Relaxed crystal structures

Ni11Mn3O16 (C2/m), relaxed in r2SCAN+U:
{"group": "C2/m", "cell": {"a": 10.277, "b": 5.898, "c": 10.247, "beta": 109.2}, "sites": [["Mn", "4i", 0.753, 0, 0.2527], ["Mn", "2b", 0, 0.5, 0], ["Ni", "2c", 0, 0, 0.5], ["Ni", "4e", 0.25, 0.25, 0], ["Ni", "4f", 0.25, 0.25, 0.5], ["Ni", "4i", 0.2523, 0, 0.2535], ["Ni", "8j", 0.0014, 0.2497, 0.252], ["O", "4i", 0.1252, 0, 0.3758], ["O", "4i", 0.3734, 0, 0.1291], ["O", "4i", 0.637, 0, 0.3649], ["O", "4i", 0.8655, 0, 0.1365], ["O", "8j", 0.8662, 0.2278, 0.3661], ["O", "8j", 0.6406, 0.2314, 0.1406]]}

Ni4MnO6 (C2/m), relaxed in r2SCAN+U:
{"group": "C2/m", "cell": {"a": 5.172, "b": 8.604, "c": 5.072, "beta": 109.98}, "sites": [["Mn", "2c", 0, 0, 0.5], ["Ni", "4g", 0, 0.1727, 0], ["Ni", "4h", 0, 0.3399, 0.5], ["O", "4i", 0.22, 0, 0.2686], ["O", "8j", 0.2755, 0.3352, 0.2676]]}

Mg2MnGeO6 (R3), relaxed in r2SCAN+U:
{"group": "R3", "cell": {"a": 4.945, "c": 13.729}, "sites": [["Mg", "3a", 0, 0, 0.3593], ["Mg", "3a", 0, 0, 0.6413], ["Mn", "3a", 0, 0, 0.1565], ["Ge", "3a", 0, 0, 0.8448], ["O", "9b", 0.3173, 0.0259, 0.2443], ["O", "9b", 0.6857, 0.9759, 0.7559]]}

Mg2MnGeO6 (R-3), relaxed in r2SCAN+U:
{"group": "R-3", "cell": {"a": 4.943, "c": 27.46}, "sites": [["Mg", "6c", 0, 0, 0.0705], ["Mg", "6c", 0, 0, 0.4294], ["Ge", "6c", 0, 0, 0.1732], ["Mn", "6c", 0, 0, 0.3291], ["O", "18f", 0.3157, 0.0252, 0.128], ["O", "18f", 0.3151, 0.0236, 0.6278]]}

Mg2MnGeO6 (R3), relaxed in r2SCAN+U:
{"group": "R3", "cell": {"a": 4.986, "c": 13.173}, "sites": [["Mg", "3a", 0, 0, 0.29], ["Mg", "3a", 0, 0, 0.7894], ["Mn", "3a", 0, 0, -0.0011], ["Ge", "3a", 0, 0, 0.5017], ["O", "9b", 0.054, 0.3487, 0.0704], ["O", "9b", 0.6531, 0.9505, 0.5693]]}
